Relaxed crystal structures

Ru2AlGe2 (I4/mmm), relaxed in r2SCAN:
{"group": "I4/mmm", "cell": {"a": 3.185, "c": 13.903}, "sites": [["Al", "2a", 0, 0, 0], ["Ge", "4e", 0, 0, 0.1934], ["Ru", "4e", 0, 0, 0.3888]]}

HfRu2In2 (I4/mmm), relaxed in r2SCAN:
{"group": "I4/mmm", "cell": {"a": 3.308, "c": 16.178}, "sites": [["Hf", "2a", 0, 0, 0], ["In", "4e", 0, 0, 0.1896], ["Ru", "4e", 0, 0, 0.4029]]}

Hf2RuPb2 (I4/mmm), relaxed in r2SCAN:
{"group": "I4/mmm", "cell": {"a": 3.242, "c": 22.122}, "sites": [["Ru", "2a", 0, 0, 0], ["Pb", "4e", 0, 0, 0.1782], ["Hf", "4e", 0, 0, 0.4281]]}

Hf2RuTl2 (I4/mmm), relaxed in r2SCAN:
{"group": "I4/mmm", "cell": {"a": 3.187, "c": 21.192}, "sites": [["Ru", "2a", 0, 0, 0], ["Tl", "4e", 0, 0, 0.186], ["Hf", "4e", 0, 0, 0.4228]]}

CsRu3O6 (P21/m), relaxed in r2SCAN:
{"group": "P2_1/m", "cell": {"a": 5.175, "b": 8.837, "c": 7.263, "beta": 90.06}, "sites": [["Cs", "2e", 0.2028, 0.25, 0.0034], ["Ru", "2e", 0.2658, 0.25, 0.5032], ["Ru", "4f", 0.2638, 0.5832, 0.5052], ["O", "2e", 0.5836, 0.25, 0.3374], ["O", "2e", 0.9207, 0.25, 0.6337], ["O", "4f", 0.0808, 0.0824, 0.3631], ["O", "4f", 0.4208, 0.0833, 0.6606]]}

CsRu3O6 (P21/m), relaxed in r2SCAN+U:
{"group": "P2_1/m", "cell": {"a": 5.366, "b": 9.05, "c": 7.131, "beta": 91.82}, "sites": [["Cs", "2e", 0.2528, 0.25, -0.0036], ["Ru", "2e", 0.2661, 0.25, 0.4971], ["Ru", "4f", 0.2453, 0.5836, 0.5019], ["O", "2e", 0.6089, 0.25, 0.3483], ["O", "2e", 0.935, 0.25, 0.6344], ["O", "4f", 0.0857, 0.081, 0.3573], ["O", "4f", 0.4373, 0.0804, 0.6408]]}

Sc2Ru3Sn2 (I4/mmm), relaxed in r2SCAN:
{"group": "I4/mmm", "cell": {"a": 3.322, "c": 22.273}, "sites": [["Ru", "2a", 0, 0, 0], ["Ru", "4e", 0, 0, 0.1465], ["Sc", "4e", 0, 0, 0.4326], ["Sn", "4e", 0, 0, 0.2957]]}

Zr2Ru3In2 (I4/mmm), relaxed in r2SCAN:
{"group": "I4/mmm", "cell": {"a": 3.297, "c": 22.965}, "sites": [["Ru", "2a", 0, 0, 0], ["Ru", "4e", 0, 0, 0.1387], ["Zr", "4e", 0, 0, 0.429], ["In", "4e", 0, 0, 0.2942]]}

Hf2Ru3In2 (I4/mmm), relaxed in r2SCAN:
{"group": "I4/mmm", "cell": {"a": 3.272, "c": 22.93}, "sites": [["Ru", "2a", 0, 0, 0], ["Ru", "4e", 0, 0, 0.1378], ["Hf", "4e", 0, 0, 0.4297], ["In", "4e", 0, 0, 0.2947]]}

Hf5Ru8In5 (Cmmm), relaxed in r2SCAN:
{"group": "Cmmm", "cell": {"a": 29.546, "b": 4.595, "c": 4.592}, "sites": [["Hf", "2a", 0, 0, 0], ["In", "2c", 0.5, 0, 0.5], ["Ru", "4g", 0.4448, 0, 0], ["Ru", "4h", 0.0552, 0, 0.5], ["Hf", "4g", 0.1091, 0, 0], ["Hf", "4h", 0.3927, 0, 0.5], ["Ru", "4g", 0.3381, 0, 0], ["Ru", "4h", 0.1619, 0, 0.5], ["In", "4g", 0.2146, 0, 0], ["In", "4h", 0.2861, 0, 0.5]]}

Hf5Ru8In5 (I4/m), relaxed in r2SCAN:
{"group": "I4/m", "cell": {"a": 10.143, "c": 6.33}, "sites": [["Hf", "2a", 0, 0, 0], ["In", "2b", 0, 0, 0.5], ["Hf", "8h", 0.397, 0.2055, 0], ["In", "8h", 0.3071, 0.9058, 0], ["Ru", "16i", 0.2002, 0.1039, 0.2507]]}

Hf5Ru8In5 (C2/m), relaxed in r2SCAN:
{"group": "C2/m", "cell": {"a": 6.404, "b": 6.467, "c": 15.611, "beta": 95.92}, "sites": [["Hf", "2a", 0, 0, 0], ["In", "2b", 0, 0.5, 0], ["Ru", "8j", 0.2766, 0.25, 0.1056], ["Hf", "4i", 0.0526, 0, 0.2088], ["Hf", "4i", 0.5518, 0, 0.2058], ["Ru", "8j", 0.3279, 0.25, 0.3084], ["In", "4i", 0.1044, 0, 0.4137], ["In", "4i", 0.6038, 0, 0.4125]]}
